Relaxed structures from a DFT study of an O vacancy near the interface of monoclinic HfO2(001) on amorphous SiO2

They can include metastable forms and reference structures, such as a clean host or a free molecule. Learned potentials proposed many of the starting structures, and made any amorphous part.

A periodic cell (Hf50O177Si39), relaxed in r2SCAN:
266
Lattice="11.4649 0 0 0.1224 11.5557 0 0 0 26.6217" pbc="T T T"
O 10.471 1.837 0.098
O 0.537 4.077 0.059
O 2.88 8.639 0.084
O 8.001 8.833 0.102
O 3.421 11.311 0.058
O 1.165 6.723 0.202
O 6.136 4.147 0.282
O 0.542 9.265 0.438
O 2.777 2.284 0.519
O 7.44 0.248 0.612
O 9.671 5.276 0.588
O 5.448 7.01 0.744
Hf 5.669 11.392 0.68
Hf 3.538 6.763 0.962
Hf 9.987 9.006 0.992
Hf 0.771 2.231 1.205
Hf 7.77 4.495 1.189
Hf 9.112 0.783 1.391
Hf 4.733 3.183 1.38
Hf 2.401 10.096 1.535
Hf 0.121 5.561 1.581
O 1.17 0.294 1.746
O 3.614 4.884 1.749
Hf 6.825 7.968 1.664
O 8.299 2.685 1.791
O 5.872 9.715 1.882
O 10.645 7.368 2
O 5.473 1.429 2.356
O 7.749 6.148 2.449
O 10.119 10.661 2.379
O 0.912 3.759 2.543
O 3.291 8.351 2.555
O 10.811 1.732 2.732
O 8.609 8.653 2.724
O 3.86 10.956 2.743
O 6.292 4.012 2.807
O 1.694 6.267 2.811
O 3.552 2.845 3.235
O 1.238 9.721 3.244
O 8.147 0.551 3.277
O 10.357 5.124 3.264
O 5.893 7.568 3.479
Hf 0.337 11.55 3.643
Hf 7.147 2.294 3.672
Hf 2.622 4.609 3.695
Hf 9.496 6.962 3.713
Hf 4.839 9.338 3.732
Hf 3.98 1.043 4.017
Hf 1.775 7.922 4.118
Hf 8.664 10.292 4.092
Hf 10.865 3.341 4.154
Hf 6.324 5.67 4.159
O 1.939 0.772 4.391
O 6.655 10.018 4.45
O 8.858 3.033 4.495
O 4.325 5.384 4.466
O 11.231 7.553 4.557
O 5.871 1.305 5.024
O 10.549 10.544 5.031
O 1.317 3.623 5.099
O 8.226 5.917 5.109
O 3.653 8.236 5.147
O 11.155 1.457 5.332
O 4.372 10.714 5.33
O 6.603 3.772 5.377
O 2.065 6.068 5.411
O 8.953 8.376 5.372
O 3.599 2.025 5.899
O 1.367 8.966 5.908
O 8.281 11.284 5.923
O 10.503 4.358 5.969
O 5.962 6.579 6.044
Hf 1.596 1.723 6.28
Hf 8.483 4.042 6.344
Hf 10.856 8.606 6.339
Hf 6.279 10.949 6.289
Hf 3.933 6.343 6.37
Hf 9.908 0.404 6.702
Hf 5.322 2.735 6.708
Hf 3.111 9.639 6.734
Hf 0.779 5.048 6.785
Hf 7.703 7.332 6.785
O 2.141 11.432 7.032
O 8.969 2.22 7.122
O 4.368 4.518 7.131
O 6.717 9.111 7.094
O 11.32 6.842 7.228
O 10.885 10.264 7.635
O 6.214 1.034 7.65
O 1.659 3.335 7.708
O 8.58 5.638 7.766
O 4.008 7.942 7.759
O 0.103 1.276 7.945
O 4.783 10.507 7.923
O 7.02 3.613 7.991
O 2.45 5.903 8.039
O 9.355 8.179 8.032
O 8.83 0.067 8.516
O 4.285 2.417 8.538
O 2.009 9.283 8.499
O 11.163 4.695 8.625
O 6.669 7.019 8.681
Hf 7.915 1.859 8.901
Hf 5.669 8.793 8.937
Hf 1.091 11.099 8.872
Hf 3.326 4.194 8.973
Hf 10.234 6.5 9.069
Hf 4.707 0.583 9.28
Hf 0.165 2.878 9.37
Hf 7.106 5.191 9.434
Hf 9.383 9.818 9.352
Hf 2.497 7.541 9.45
O 2.71 0.236 9.663
O 7.395 9.518 9.723
O 9.64 2.425 9.865
O 5.099 4.877 9.858
O 0.532 7.09 9.916
O 6.595 0.822 10.247
O 11.263 10.111 10.197
O 2.03 3.157 10.302
O 8.97 5.362 10.4
O 4.433 7.717 10.389
O 0.464 0.975 10.542
O 7.335 3.277 10.534
O 5.138 10.215 10.507
O 2.833 5.584 10.636
O 9.692 7.899 10.731
O 4.322 1.597 11.072
O 2.113 8.827 11.104
O 8.971 10.94 11.133
O 11.258 3.848 11.262
Hf 2.317 1.192 11.529
O 6.719 6.1 11.524
Hf 9.219 3.61 11.592
Hf 4.712 5.902 11.63
Hf 7.063 10.441 11.6
Hf 0.117 8.233 11.709
Hf 6.135 2.176 11.793
Hf 10.755 11.519 11.829
Hf 3.857 9.449 11.897
Hf 1.559 4.572 12.035
Hf 8.417 7.013 12.386
O 7.532 8.743 12.375
O 3.029 11.126 12.353
O 5.01 3.833 12.488
O 1.466 6.86 12.565
O 11.006 9.818 12.707
O 9.643 1.637 12.795
O 2.543 2.87 12.85
O 7.213 0.649 12.876
O 7.611 3.054 13.05
O 4.008 7.701 13.007
O 0.703 0.644 13.142
O 9.36 4.918 13.097
O 5.462 10.485 13.082
O 10.49 7.055 13.179
O 3.292 5.379 13.272
Si 4.002 3.08 13.547
O 4.779 1.572 13.616
Si 8.253 1.685 13.647
Si 2.716 6.87 13.591
O 0.485 4.765 13.664
Si 10.595 5.566 13.947
Si 5.034 0.019 14.243
O 1.597 9.805 14.264
O 8.081 6.917 14.369
Si 0.838 11.277 14.462
O 10.79 11.028 15.044
O 3.894 3.515 15.056
O 2.285 7.383 15.069
O 3.933 10.993 15.085
O 8.204 1.652 15.271
O 6.145 0.212 15.389
O 10.412 5.372 15.549
Si 1.591 8.777 15.534
O 8.938 9.131 15.532
O 1.534 0.396 15.711
Si 8.234 7.668 15.771
O 11.501 8.633 15.937
Si 10.336 9.779 15.989
Si 6.892 1.357 16.233
Si 2.904 11.092 16.311
O 5.995 2.708 16.426
O 6.779 7.832 16.435
Si 4.607 3.56 16.492
O 2.424 9.573 16.689
O 4.798 5.128 16.808
O 9.073 6.932 16.982
Si 10.277 5.862 17.083
O 3.523 2.94 17.507
O 10.22 10.336 17.486
O 3.424 0.289 17.576
O 0.197 6.553 17.564
O 7.208 0.762 17.702
O 4.584 7.685 17.677
Si 6.092 8.3 17.804
O 6.309 9.891 17.874
Si 4.229 6.122 17.961
O 10.015 4.713 18.242
O 2.651 5.954 18.154
Si 3.076 1.664 18.373
O 1.499 1.672 18.692
Si 7.027 11.068 18.721
Si 1.23 6.354 18.785
Si 10.058 10.572 19.061
O 6.667 7.698 19.212
O 5.013 5.652 19.294
O 8.463 10.666 19.376
O 10.733 0.358 19.461
O 1.366 7.711 19.634
O 3.971 1.72 19.7
Si 10.716 4.384 19.703
O 0.664 5.179 19.74
Si 0.379 1.457 19.849
O 10.754 9.355 19.882
O 5.947 11.379 19.88
O 11.018 2.828 19.97
Si 6.167 6.44 20.101
O 7.418 5.479 20.384
Si 0.732 8.911 20.482
O 1.81 10.132 20.454
Si 4.814 0.779 20.697
O 9.818 4.848 20.971
O 1.176 1.006 21.211
O 5.822 1.711 21.531
O 5.488 6.833 21.531
Si 8.353 4.992 21.61
Si 2.187 11.239 21.593
O 3.794 11.539 21.567
O 5.248 4.207 22.008
O 0.53 8.479 22.037
O 7.765 3.555 22.152
Si 6.254 2.995 22.387
Si 5.052 5.704 22.61
O 8.326 6.115 22.798
O 1.697 10.6 23.028
O 3.546 5.822 23.121
Si 0.742 9.31 23.406
O 6.062 2.479 23.92
O 6.004 5.815 23.917
O 10.776 9.765 23.998
Si 7.42 6.543 24.094
O 10.149 0.695 24.313
O 7.166 8.13 24.283
O 11.129 3.064 24.436
O 1.664 4.686 24.362
O 8.283 10.416 24.489
O 3.527 1.423 24.574
Si 3.182 5.164 24.566
O 1.347 8.356 24.566
Si 9.813 10.77 24.803
Si 4.798 2.427 24.903
O 4.106 3.876 24.938
O 10.71 5.641 24.868
Si 0.273 4.43 25.087
Si 11.063 1.661 25.19
Si 7.297 9.399 25.292
O 8.139 6.003 25.451
O 1.111 1.134 25.643
O 3.423 6.211 25.718
O 5.955 10.158 25.73
Si 9.705 6.427 25.936
Si 2.746 1.099 25.962
Si 1.404 8.188 26.168
O 5.204 1.81 26.368
O 9.966 10.755 26.42

A periodic cell (Hf50O177Si39, charge +2), relaxed in r2SCAN:
266
Lattice="11.4649 0 0 0.1224 11.5557 0 0 0 26.6217" pbc="T T T"
O 10.586 1.807 0.049
O 8.117 8.766 0.044
O 3.506 11.196 0.073
O 2.563 8.339 0.208
O 6.322 4.154 0.334
O 9.672 5.229 0.283
O 0.431 9.312 0.375
O 5.452 7.103 0.54
O 2.811 2.189 0.551
O 7.471 0.216 0.69
Hf 5.696 11.369 0.783
Hf 3.641 6.785 1.144
Hf 9.964 9.159 1.122
Hf 0.836 2.183 1.208
Hf 7.905 4.459 1.278
Hf 9.148 0.806 1.4
Hf 4.846 3.182 1.427
Hf 0.07 5.52 1.541
Hf 2.389 10.05 1.54
Hf 6.842 7.939 1.602
O 1.21 0.254 1.78
O 8.402 2.653 1.83
O 3.824 4.91 1.868
O 10.555 7.329 1.877
O 5.957 9.689 1.941
O 5.519 1.424 2.417
O 7.78 6.176 2.396
O 10.144 10.673 2.415
O 0.916 3.774 2.485
O 1.702 6.29 2.575
O 3.33 8.364 2.568
O 10.869 1.704 2.731
O 8.594 8.669 2.748
O 3.898 10.925 2.727
O 6.374 3.971 2.842
O 10.281 5.058 3.069
O 3.546 2.82 3.214
O 1.216 9.68 3.2
O 8.187 0.537 3.301
O 5.816 7.48 3.356
Hf 7.177 2.254 3.745
Hf 2.645 4.587 3.663
Hf 9.475 6.964 3.696
Hf 0.373 11.547 3.686
Hf 4.877 9.326 3.757
Hf 3.999 1.026 4.046
Hf 1.776 7.907 4.125
Hf 10.883 3.313 4.155
Hf 6.315 5.649 4.174
Hf 8.655 10.295 4.159
O 1.969 0.735 4.407
O 8.893 3.013 4.509
O 4.329 5.319 4.504
O 11.234 7.516 4.488
O 6.67 9.959 4.503
O 10.563 10.547 5.041
O 5.888 1.287 5.056
O 1.334 3.612 5.059
O 8.226 5.918 5.057
O 3.66 8.229 5.137
O 11.178 1.469 5.328
O 2.06 6.069 5.313
O 4.388 10.713 5.33
O 6.633 3.759 5.399
O 8.977 8.365 5.361
O 3.616 2.034 5.892
O 10.514 4.415 5.886
O 1.368 8.969 5.856
O 8.283 11.292 5.945
O 5.959 6.606 6.005
Hf 1.616 1.725 6.306
Hf 10.859 8.611 6.341
Hf 6.272 10.95 6.339
Hf 8.502 4.041 6.361
Hf 3.929 6.342 6.371
Hf 9.921 0.411 6.739
Hf 5.332 2.742 6.747
Hf 3.114 9.639 6.747
Hf 0.782 5.056 6.778
Hf 7.702 7.343 6.795
O 2.155 11.435 7.035
O 9.002 2.24 7.138
O 4.397 4.536 7.145
O 6.731 9.118 7.112
O 11.335 6.851 7.197
O 10.892 10.254 7.629
O 6.216 1.035 7.673
O 1.665 3.341 7.69
O 8.581 5.649 7.729
O 4.012 7.944 7.749
O 0.115 1.273 7.948
O 4.778 10.509 7.927
O 7.034 3.61 8.002
O 2.443 5.91 7.988
O 9.36 8.182 8.014
O 8.841 0.076 8.518
O 4.277 2.428 8.544
O 1.995 9.282 8.469
O 11.155 4.692 8.576
O 6.672 7.023 8.662
Hf 7.921 1.866 8.932
Hf 1.1 11.104 8.896
Hf 3.328 4.213 8.979
Hf 5.671 8.799 8.96
Hf 10.23 6.508 9.067
Hf 4.698 0.593 9.315
Hf 0.16 2.889 9.386
Hf 7.106 5.2 9.446
Hf 9.376 9.814 9.375
Hf 2.492 7.552 9.46
O 2.706 0.249 9.679
O 7.387 9.536 9.729
O 9.644 2.425 9.877
O 5.098 4.887 9.857
O 0.526 7.097 9.895
O 11.261 10.131 10.196
O 6.59 0.849 10.263
O 2.032 3.18 10.304
O 8.981 5.354 10.352
O 4.437 7.732 10.381
O 7.339 3.292 10.549
O 5.132 10.237 10.512
O 0.467 0.998 10.551
O 2.829 5.613 10.605
O 9.682 7.926 10.702
O 4.317 1.609 11.093
O 2.114 8.854 11.073
O 8.966 10.967 11.129
O 11.254 3.873 11.244
O 6.724 6.124 11.505
Hf 2.309 1.229 11.568
Hf 9.214 3.63 11.608
Hf 4.711 5.926 11.627
Hf 7.051 10.489 11.616
Hf 0.097 8.27 11.694
Hf 10.623 0.003 11.841
Hf 6.127 2.209 11.822
Hf 3.848 9.486 11.909
Hf 1.558 4.602 12.033
Hf 8.376 7.057 12.439
O 7.509 8.789 12.382
O 3.002 11.148 12.359
O 5.008 3.874 12.47
O 1.447 6.887 12.53
O 10.991 9.847 12.693
O 9.634 1.678 12.8
O 7.212 0.685 12.888
O 2.553 2.918 12.888
O 3.989 7.73 12.998
O 7.608 3.089 13.07
O 9.336 4.983 13.071
O 5.441 10.552 13.079
O 0.694 0.679 13.153
O 3.271 5.414 13.238
O 10.456 7.116 13.17
Si 4.017 3.162 13.582
O 0.458 4.804 13.633
Si 2.689 6.902 13.571
O 4.764 1.634 13.66
Si 8.249 1.719 13.671
Si 10.581 5.623 13.92
Si 5.016 0.064 14.269
O 1.572 9.829 14.253
O 7.968 6.958 14.389
Si 0.82 11.303 14.473
O 2.234 7.394 15.042
O 10.758 11.057 15.023
O 4.043 3.726 15.053
O 3.913 11.019 15.092
O 8.201 1.671 15.29
O 6.136 0.238 15.404
O 10.395 5.458 15.509
Si 1.547 8.79 15.517
O 8.891 9.153 15.482
O 1.513 0.398 15.73
Si 8.15 7.723 15.792
O 11.453 8.66 15.904
Si 10.284 9.802 15.955
Si 6.893 1.369 16.262
Si 2.882 11.08 16.322
O 6.006 2.718 16.477
Si 4.634 3.591 16.546
O 6.734 7.941 16.52
O 2.394 9.56 16.676
Si 10.22 5.917 17.044
O 8.994 6.957 16.969
O 4.854 5.089 17.094
O 3.458 2.876 17.379
O 10.131 10.343 17.452
O 3.392 0.243 17.61
O 0.093 6.649 17.583
O 7.208 0.758 17.721
O 4.516 7.697 17.699
Si 5.999 8.35 17.888
O 6.171 9.947 18.001
O 9.978 4.698 18.118
O 2.542 5.965 18.067
Si 4.129 6.163 18.078
Si 3.026 1.657 18.326
O 1.445 1.669 18.62
Si 1.154 6.381 18.762
Si 6.98 11.113 18.78
Si 9.999 10.569 19.03
O 6.514 7.755 19.331
O 10.682 0.35 19.418
O 8.415 10.649 19.399
Si 10.65 4.373 19.581
O 4.683 5.876 19.575
O 3.912 1.79 19.658
O 0.581 5.189 19.692
O 1.354 7.71 19.652
Si 0.318 1.467 19.766
O 10.726 9.352 19.828
O 10.948 2.828 19.872
O 5.972 11.546 19.971
O 7.181 5.446 20.33
Si 5.99 6.53 20.253
Si 0.698 8.935 20.442
O 1.775 10.159 20.439
Si 4.747 0.905 20.71
O 9.679 4.824 20.789
O 1.112 1.06 21.143
Si 8.259 5.056 21.461
Si 2.121 11.31 21.54
O 3.601 0.073 21.556
O 5.642 1.913 21.595
O 5.566 6.906 21.799
O 0.46 8.534 22.011
O 7.671 3.702 22.194
O 5.127 4.351 22.382
Si 6.179 3.117 22.494
O 8.425 6.341 22.48
Si 5.259 5.848 22.992
O 1.571 10.713 22.986
Si 0.696 9.382 23.351
O 3.927 6.165 23.83
Si 7.744 6.833 23.86
O 6.096 2.527 24.019
O 6.498 5.823 24.068
O 7.118 8.296 24.145
O 10.728 9.651 24.098
O 1.946 4.52 24.198
O 10.225 0.609 24.292
O 0.136 2.708 24.307
O 10.834 5.115 24.443
O 1.439 8.483 24.489
O 8.253 10.51 24.529
O 3.588 1.487 24.659
Si 9.796 10.749 24.826
Si 0.571 4.129 24.895
Si 3.254 5.156 24.893
Si 4.87 2.455 25.036
O 8.927 6.798 24.989
Si 11.236 1.444 25.187
O 4.243 3.932 25.342
Si 7.306 9.433 25.289
Si 10.178 6.031 25.566
O 1.204 0.828 25.72
O 5.979 10.119 25.842
Si 2.822 0.998 26.003
Si 1.146 8.203 26.035
O 2.765 5.954 26.188
O 11.509 6.906 26.162
O 5.291 1.783 26.468
O 9.933 10.802 26.451
O 0.637 4.072 26.557

A periodic cell (Hf50O177Si39, charge +1, net moment 1 μB), relaxed in r2SCAN:
266
Lattice="11.4649 0 0 0.1224 11.5557 0 0 0 26.6217" pbc="T T T"
O 0.564 4.044 -0.001
O 3.478 11.257 0.045
O 10.503 1.799 0.075
O 2.869 8.448 0.121
O 8.202 8.705 0.071
O 6.137 4.142 0.3
O 9.655 5.167 0.518
O 7.454 0.275 0.635
O 2.81 2.26 0.551
O 5.626 7.077 0.559
O 0.602 9.397 0.743
Hf 5.693 11.368 0.729
Hf 10.195 9.156 1.148
Hf 0.79 2.213 1.217
Hf 7.744 4.476 1.237
Hf 3.836 6.874 1.167
Hf 9.118 0.811 1.416
Hf 4.735 3.167 1.409
Hf 0.136 5.58 1.534
Hf 2.324 10.048 1.485
O 3.709 4.959 1.739
Hf 6.974 7.997 1.661
O 1.237 0.328 1.808
O 8.319 2.685 1.808
O 10.537 7.296 1.91
O 5.992 9.715 1.915
O 5.503 1.45 2.372
O 0.946 3.782 2.507
O 7.784 6.163 2.452
O 3.348 8.364 2.545
O 10.161 10.711 2.464
O 10.834 1.752 2.738
O 1.703 6.314 2.713
O 3.946 10.962 2.735
O 6.317 4.019 2.826
O 8.647 8.681 2.798
O 3.567 2.879 3.232
O 10.378 5.12 3.223
O 8.152 0.551 3.298
O 5.79 7.496 3.322
O 1.346 9.774 3.347
Hf 0.269 0.029 3.696
Hf 7.164 2.295 3.711
Hf 2.614 4.632 3.684
Hf 9.514 6.95 3.727
Hf 4.875 9.373 3.735
Hf 4.004 1.048 4.023
Hf 1.792 7.939 4.14
Hf 10.882 3.358 4.155
Hf 6.326 5.681 4.172
Hf 8.683 10.31 4.16
O 1.981 0.812 4.412
O 8.88 3.041 4.503
O 4.327 5.379 4.47
O 11.247 7.597 4.512
O 6.68 9.965 4.499
O 5.892 1.309 5.037
O 1.335 3.649 5.085
O 8.231 5.931 5.103
O 3.678 8.262 5.136
O 10.58 10.563 5.07
O 11.187 1.476 5.342
O 4.395 10.738 5.339
O 6.621 3.784 5.388
O 2.071 6.088 5.375
O 8.981 8.38 5.404
O 3.625 2.05 5.907
O 1.389 8.933 5.942
O 10.516 4.386 5.953
O 5.966 6.639 6.006
O 8.292 11.306 5.952
Hf 1.627 1.744 6.303
Hf 6.285 10.959 6.324
Hf 8.5 4.054 6.36
Hf 3.941 6.363 6.371
Hf 10.87 8.624 6.362
Hf 9.933 0.422 6.735
Hf 5.336 2.755 6.731
Hf 3.128 9.655 6.746
Hf 0.789 5.065 6.792
Hf 7.716 7.352 6.804
O 2.148 11.442 7.03
O 8.991 2.239 7.135
O 4.399 4.552 7.141
O 6.742 9.132 7.124
O 11.321 6.848 7.216
O 6.224 1.048 7.666
O 1.674 3.355 7.705
O 10.9 10.27 7.655
O 8.588 5.654 7.762
O 4.024 7.955 7.757
O 4.794 10.521 7.933
O 0.12 1.289 7.956
O 7.036 3.624 8.001
O 2.456 5.922 8.025
O 9.369 8.19 8.048
O 8.849 0.083 8.532
O 4.293 2.44 8.545
O 2.034 9.306 8.511
O 11.172 4.706 8.616
O 6.671 7.027 8.677
Hf 7.927 1.873 8.921
Hf 1.104 11.111 8.892
Hf 3.337 4.218 8.983
Hf 5.68 8.808 8.958
Hf 10.241 6.512 9.081
Hf 4.715 0.603 9.299
Hf 0.173 2.895 9.384
Hf 7.111 5.205 9.449
Hf 9.392 9.828 9.378
Hf 2.507 7.558 9.463
O 2.719 0.263 9.665
O 7.403 9.529 9.742
O 9.651 2.438 9.875
O 5.106 4.887 9.871
O 0.54 7.106 9.914
O 11.275 10.129 10.212
O 6.605 0.842 10.261
O 2.038 3.181 10.302
O 8.98 5.374 10.395
O 4.444 7.735 10.395
O 7.345 3.293 10.546
O 5.145 10.236 10.518
O 0.472 0.993 10.553
O 2.841 5.608 10.637
O 9.7 7.917 10.736
O 4.329 1.62 11.079
O 2.123 8.838 11.11
O 8.979 10.956 11.149
O 11.265 3.869 11.264
Hf 2.322 1.214 11.541
O 6.727 6.116 11.52
Hf 9.225 3.623 11.605
Hf 4.719 5.918 11.645
Hf 7.068 10.463 11.62
Hf 0.122 8.252 11.719
Hf 6.14 2.197 11.811
Hf 10.764 11.539 11.846
Hf 3.866 9.467 11.91
Hf 1.562 4.596 12.044
Hf 8.416 7.031 12.398
O 7.534 8.763 12.387
O 3.029 11.142 12.351
O 5.016 3.856 12.504
O 1.47 6.875 12.573
O 11.015 9.834 12.714
O 9.648 1.661 12.807
O 7.219 0.67 12.89
O 2.546 2.893 12.85
O 4.014 7.711 13.011
O 7.617 3.076 13.061
O 9.361 4.945 13.092
O 5.461 10.508 13.096
O 0.71 0.667 13.153
O 10.488 7.08 13.189
O 3.292 5.394 13.283
O 4.781 1.595 13.619
Si 4 3.102 13.559
Si 2.719 6.887 13.601
Si 8.258 1.708 13.664
O 0.482 4.784 13.667
Si 10.594 5.589 13.95
Si 5.033 0.045 14.256
O 1.603 9.832 14.273
O 8.053 6.92 14.368
Si 0.839 11.301 14.475
O 10.785 11.045 15.039
O 3.87 3.516 15.07
O 2.289 7.407 15.076
O 3.926 11.033 15.097
O 8.204 1.681 15.287
O 6.145 0.241 15.398
O 10.398 5.393 15.546
Si 1.596 8.803 15.543
O 8.944 9.125 15.509
O 1.523 0.418 15.731
Si 8.208 7.682 15.765
O 11.507 8.657 15.946
Si 10.329 9.791 15.977
Si 6.886 1.389 16.244
Si 2.9 11.121 16.327
O 5.987 2.741 16.431
O 6.753 7.891 16.417
Si 4.593 3.583 16.5
O 2.428 9.598 16.7
O 4.774 5.158 16.795
O 9.017 6.924 16.98
Si 10.235 5.87 17.08
O 3.522 2.97 17.534
O 10.18 10.354 17.469
O 3.417 0.319 17.593
O 0.133 6.584 17.583
O 4.548 7.717 17.647
O 7.19 0.795 17.716
Si 6.05 8.341 17.782
Si 4.181 6.157 17.93
O 6.259 9.932 17.879
O 2.601 5.985 18.113
O 9.986 4.699 18.219
Si 3.063 1.692 18.39
O 1.485 1.694 18.706
Si 7.001 11.097 18.724
Si 1.188 6.36 18.776
Si 10.027 10.58 19.044
O 6.62 7.729 19.192
O 4.939 5.693 19.283
O 8.435 10.678 19.372
O 10.719 0.353 19.451
O 3.946 1.743 19.729
Si 10.687 4.373 19.677
O 0.637 5.166 19.72
O 1.331 7.698 19.657
Si 0.356 1.457 19.848
O 10.713 9.35 19.855
O 5.94 11.417 19.9
O 10.984 2.823 19.977
Si 6.112 6.47 20.066
O 7.354 5.494 20.341
Si 0.68 8.911 20.471
O 1.768 10.123 20.454
Si 4.779 0.783 20.713
O 9.769 4.848 20.931
O 1.145 0.998 21.216
Si 8.302 4.997 21.548
O 5.438 6.855 21.511
O 5.749 1.701 21.613
Si 2.154 11.23 21.584
O 3.76 11.52 21.561
O 5.154 4.22 21.986
O 0.448 8.499 22.031
O 7.691 3.58 22.113
Si 6.186 3.028 22.384
Si 5.003 5.723 22.574
O 8.279 6.124 22.739
O 1.687 10.584 23.03
O 3.523 5.872 23.174
Si 0.823 9.242 23.411
O 5.947 5.815 23.885
O 6.021 2.617 23.953
Si 7.373 6.518 24.032
O 10.279 0.532 24.291
O 1.643 4.66 24.277
O 7.171 8.085 24.304
O 10.948 9.568 24.265
O 11.267 2.872 24.373
O 1.647 8.213 24.364
O 8.403 10.294 24.485
O 3.523 1.512 24.606
Si 3.13 5.152 24.563
O 10.602 5.347 24.675
Si 9.914 10.654 24.862
Si 4.794 2.502 24.964
Si 0.29 4.269 25.018
O 4.086 3.976 25.104
Si 11.14 1.517 25.199
Si 7.404 9.325 25.331
O 8.067 5.862 25.36
O 1.167 1.023 25.712
O 3.083 6.315 25.731
Si 9.639 6.061 25.76
Si 1.895 7.558 25.797
O 6.083 10.093 25.817
Si 2.801 1.07 25.998
O 5.213 1.817 26.39
O 0.727 6.749 26.532
O 9.974 10.778 26.478
